Relaxed crystal structures

CrVF7 (Cm), relaxed in r2SCAN+U+rVV10:
{"group": "Cm", "cell": {"a": 9.13, "b": 5.359, "c": 5.306, "beta": 124.26}, "sites": [["Cr", "2a", 0, 0, 0], ["V", "2a", 0.4962, 0, 0.4943], ["F", "2a", 0.2456, 0, 0.1723], ["F", "2a", 0.7474, 0, 0.7953], ["F", "2a", 0.7621, 0, 0.2351], ["F", "4b", 0.031, 0.2492, 0.2843], ["F", "4b", 0.4685, 0.2409, 0.7245]]}

CrVF7 (P21/c), relaxed in r2SCAN+U+rVV10:
{"group": "P2_1/c", "cell": {"a": 12.152, "b": 4.82, "c": 7.2, "beta": 95.17}, "sites": [["Cr", "4e", 0.109, 0.7513, 0.7841], ["V", "4e", 0.3353, 0.2552, 0.3565], ["F", "4e", 0.1095, 0.6183, 0.0339], ["F", "4e", 0.1886, 0.0767, 0.869], ["F", "4e", 0.2435, 0.5544, 0.762], ["F", "4e", 0.0277, 0.4346, 0.692], ["F", "4e", 0.328, 0.1104, 0.6035], ["F", "4e", 0.3852, 0.5652, 0.4466], ["F", "4e", 0.4484, 0.0583, 0.3199]]}

CrVF7 (Imma), relaxed in r2SCAN+U+rVV10:
{"group": "Imma", "cell": {"a": 7.17, "b": 10.733, "c": 6.161}, "sites": [["Cr", "4c", 0.25, 0.25, 0.25], ["V", "4a", 0, 0, 0], ["F", "4e", 0, 0.25, 0.3559], ["F", "8h", 0, 0.0315, 0.7242], ["F", "16j", 0.1878, 0.1251, 0.0422]]}

CrVF7 (C2), relaxed in r2SCAN+U+rVV10:
{"group": "C2", "cell": {"a": 9.232, "b": 4.859, "c": 9.464, "beta": 101.12}, "sites": [["Cr", "4c", 0.1814, 0.5, 0.1096], ["V", "4c", 0.9544, 0.9807, 0.669], ["F", "2a", 0, 0.3685, 0], ["F", "2b", 0, 0.1545, 0.5], ["F", "4c", 0.0836, 0.8267, 0.156], ["F", "4c", 0.1303, 0.3219, 0.2736], ["F", "4c", 0.2176, 0.8914, 0.4226], ["F", "4c", 0.3633, 0.6382, 0.2174], ["F", "4c", 0.2792, 0.1813, 0.0581], ["F", "4c", 0.0653, 0.7049, 0.6463]]}

CrVF7 (C2221), relaxed in r2SCAN+U+rVV10:
{"group": "C222_1", "cell": {"a": 19.224, "b": 4.735, "c": 4.513}, "sites": [["Cr", "4a", 0.2853, 0, 0], ["V", "4a", 0.572, 0, 0], ["F", "4b", 0, 0.3465, 0.25], ["F", "8c", 0.0723, 0.8032, 0.2137], ["F", "8c", 0.1433, 0.3448, 0.2533], ["F", "8c", 0.2172, 0.8267, 0.2497]]}

CrVF7 (P-1), relaxed in r2SCAN+U+rVV10:
{"group": "P-1", "cell": {"a": 18.54, "b": 4.831, "c": 7.179, "alpha": 89.96, "beta": 95.24, "gamma": 97.33}, "sites": [["Cr", "1a", 0, 0, 0], ["Cr", "1b", 0, 0, 0.5], ["Cr", "2i", 0.1425, 0.5684, 0.5711], ["Cr", "2i", 0.4295, 0.7169, 0.7142], ["V", "2i", 0.1495, 0.5643, 0.0745], ["V", "2i", 0.2858, 0.1429, 0.6429], ["V", "2i", 0.4216, 0.7193, 0.2108], ["F", "2i", -0.0006, 0.8666, 0.2506], ["F", "2i", 0.0526, 0.3487, 0.0872], ["F", "2i", 0.0889, 0.8463, 0.9791], ["F", "2i", 0.0516, 0.7038, 0.5936], ["F", "2i", 0.0914, 0.2231, 0.4764], ["F", "2i", 0.1426, 0.7045, 0.3214], ["F", "2i", 0.1826, 0.2713, 0.1653], ["F", "2i", 0.2253, 0.7937, 0.0417], ["F", "2i", 0.1442, 0.4286, 0.8205], ["F", "2i", 0.1941, 0.9144, 0.6664], ["F", "2i", 0.2338, 0.437, 0.5432], ["F", "2i", 0.2863, 0.0062, 0.42], ["F", "2i", 0.3457, 0.491, 0.2427], ["F", "2i", 0.3896, 1.0146, 0.1203], ["F", "2i", 0.285, 0.2784, 0.866], ["F", "2i", 0.3382, 0.8501, 0.7424], ["F", "2i", 0.3768, 0.3723, 0.6188], ["F", "2i", 0.4274, 0.8551, 0.464], ["F", "2i", 0.4819, 0.4355, 0.3074], ["F", "2i", 0.5195, 0.9334, 0.1996], ["F", "2i", 0.429, 0.5825, 0.9643]]}

CrVF7 (P-1), relaxed in r2SCAN+U+rVV10:
{"group": "P-1", "cell": {"a": 8.473, "b": 4.901, "c": 5.272, "alpha": 89.85, "beta": 91.24, "gamma": 106.78}, "sites": [["Cr", "2i", 0.2221, 0.377, 0.226], ["V", "2i", 0.2302, 0.8693, 0.7263], ["F", "2i", -0.009, 0.126, 0.2512], ["F", "2i", 0.4246, 0.6076, 0.206], ["F", "2i", 0.1563, 0.6582, 0.4208], ["F", "2i", 0.2694, 0.2096, 0.5414], ["F", "2i", 0.2689, 0.0753, 0.0325], ["F", "2i", 0.1566, 0.5239, 0.9139], ["F", "2i", 0.4203, 0.8301, 0.6985]]}

CrVF7 (P-1), relaxed in r2SCAN+U+rVV10:
{"group": "P-1", "cell": {"a": 9.582, "b": 5.219, "c": 9.492, "alpha": 103.49, "beta": 104.77, "gamma": 90.01}, "sites": [["Cr", "1a", 0, 0, 0], ["Cr", "1d", 0.5, 0, 0], ["Cr", "2i", 0.2477, 0.4953, -0.0055], ["V", "2i", 0.2104, 0.4358, 0.3483], ["V", "2i", 0.7155, 0.932, 0.3539], ["F", "2i", 0.0731, 0.2788, 0.9357], ["F", "2i", 0.1425, 0.7802, 0.9384], ["F", "2i", 0.5784, 0.2871, 0.9474], ["F", "2i", 0.6472, 0.7863, 0.9453], ["F", "2i", 0.1276, 0.1237, 0.196], ["F", "2i", 0.2258, 0.6086, 0.1942], ["F", "2i", 0.6204, 0.1062, 0.2007], ["F", "2i", 0.7256, 0.6207, 0.2026], ["F", "2i", 0.3818, 0.323, 0.3597], ["F", "2i", 0.0402, 0.5511, 0.344], ["F", "2i", 0.8822, 0.0522, 0.3484], ["F", "2i", 0.5487, 0.8162, 0.361], ["F", "2i", 0.1919, 0.2515, 0.4973], ["F", "2i", 0.2943, 0.7531, 0.4967]]}

CrVF7 (P-1), relaxed in r2SCAN+U+rVV10:
{"group": "P-1", "cell": {"a": 9.579, "b": 5.193, "c": 18.522, "alpha": 87.46, "beta": 106.1, "gamma": 89.98}, "sites": [["Cr", "2i", 0.9294, 0.773, 0.102], ["Cr", "2i", 0.4275, 0.7712, 0.0984], ["Cr", "2i", 0.1766, 0.2709, 0.0973], ["Cr", "2i", 0.6792, 0.2732, 0.1006], ["V", "2i", 0.1435, 0.0416, 0.2758], ["V", "2i", 0.6444, 0.5251, 0.2758], ["V", "2i", 0.2129, 0.5155, 0.4252], ["V", "2i", 0.7189, 0.0094, 0.4255], ["F", "2i", -0.0014, 0.0895, 0.0696], ["F", "2i", 0.5026, 0.088, 0.0712], ["F", "2i", 0.0738, 0.5901, 0.071], ["F", "2i", 0.5748, 0.5892, 0.0699], ["F", "2i", 0.856, 0.4574, 0.1314], ["F", "2i", 0.3537, 0.454, 0.1258], ["F", "2i", 0.7838, 0.9574, 0.1313], ["F", "2i", 0.2806, 0.9547, 0.1265], ["F", "2i", 0.8046, 0.7459, 0.0024], ["F", "2i", 0.3021, 0.7546, -0.0014], ["F", "2i", 0.0576, 0.7969, 0.201], ["F", "2i", 0.1592, 0.2829, 0.1972], ["F", "2i", 0.5502, 0.7824, 0.1994], ["F", "2i", 0.6539, 0.2973, 0.1989], ["F", "2i", 0.3136, 0.912, 0.2831], ["F", "2i", 0.9706, 0.1549, 0.2706], ["F", "2i", 0.8124, 0.6512, 0.2767], ["F", "2i", 0.476, 0.4097, 0.2779], ["F", "2i", 0.1308, 0.802, 0.3567], ["F", "2i", 0.2254, 0.3048, 0.3439], ["F", "2i", 0.6373, 0.7524, 0.3545], ["F", "2i", 0.734, 0.2517, 0.3467], ["F", "2i", 0.386, 0.6263, 0.4317], ["F", "2i", 0.0402, 0.4001, 0.4178], ["F", "2i", 0.8916, 0.8924, 0.4326], ["F", "2i", 0.5461, 0.1225, 0.4195], ["F", "2i", 0.2008, 0.7261, 0.5058], ["F", "2i", 0.2932, 0.2288, 0.4937]]}

CrVF7 (P-1), relaxed in r2SCAN+U+rVV10:
{"group": "P-1", "cell": {"a": 17.548, "b": 5.216, "c": 7.157, "alpha": 83.68, "beta": 101.2, "gamma": 82.97}, "sites": [["Cr", "1a", 0, 0, 0], ["Cr", "1b", 0, 0, 0.5], ["Cr", "2i", 0.1426, 0.4293, 0.5715], ["Cr", "2i", 0.4294, 0.2859, 0.7166], ["V", "2i", 0.1493, 0.4363, 0.0703], ["V", "2i", 0.2858, 0.8572, 0.6435], ["V", "2i", 0.4216, 0.2789, 0.2167], ["F", "2i", 0.9606, 0.0177, 0.2303], ["F", "2i", 0.0879, 0.1563, 0.1132], ["F", "2i", 0.0529, 0.6547, 0.0976], ["F", "2i", 0.0917, 0.7766, 0.4779], ["F", "2i", 0.051, 0.2971, 0.4554], ["F", "2i", 0.1838, 0.4134, 0.343], ["F", "2i", 0.2265, 0.2074, 0.0562], ["F", "2i", 0.1827, 0.7279, 0.0261], ["F", "2i", 0.104, 0.4461, 0.802], ["F", "2i", 0.2344, 0.5587, 0.6917], ["F", "2i", 0.1941, 0.0832, 0.6684], ["F", "2i", 0.247, 0.8758, 0.4001], ["F", "2i", 0.3444, 0.507, 0.2302], ["F", "2i", 0.3896, -0.0147, 0.2615], ["F", "2i", 0.324, 0.8395, 0.8871], ["F", "2i", 0.3765, 0.6306, 0.6172], ["F", "2i", 0.3377, 0.1544, 0.5963], ["F", "2i", 0.4671, 0.271, 0.4843], ["F", "2i", 0.5196, 0.0613, 0.1916], ["F", "2i", 0.4827, 0.56, 0.1716], ["F", "2i", 0.3878, 0.2996, 0.9446]]}

CrTiF7 (C2221), relaxed in r2SCAN+U+rVV10:
{"group": "C222_1", "cell": {"a": 19.393, "b": 4.72, "c": 4.541}, "sites": [["Cr", "4a", 0.2851, 0, 0], ["Ti", "4a", 0.5727, 0, 0], ["F", "4b", 0, 0.3482, 0.25], ["F", "8c", 0.0735, 0.8101, 0.2234], ["F", "8c", 0.1444, 0.3452, 0.2511], ["F", "8c", 0.2179, 0.8266, 0.2498]]}
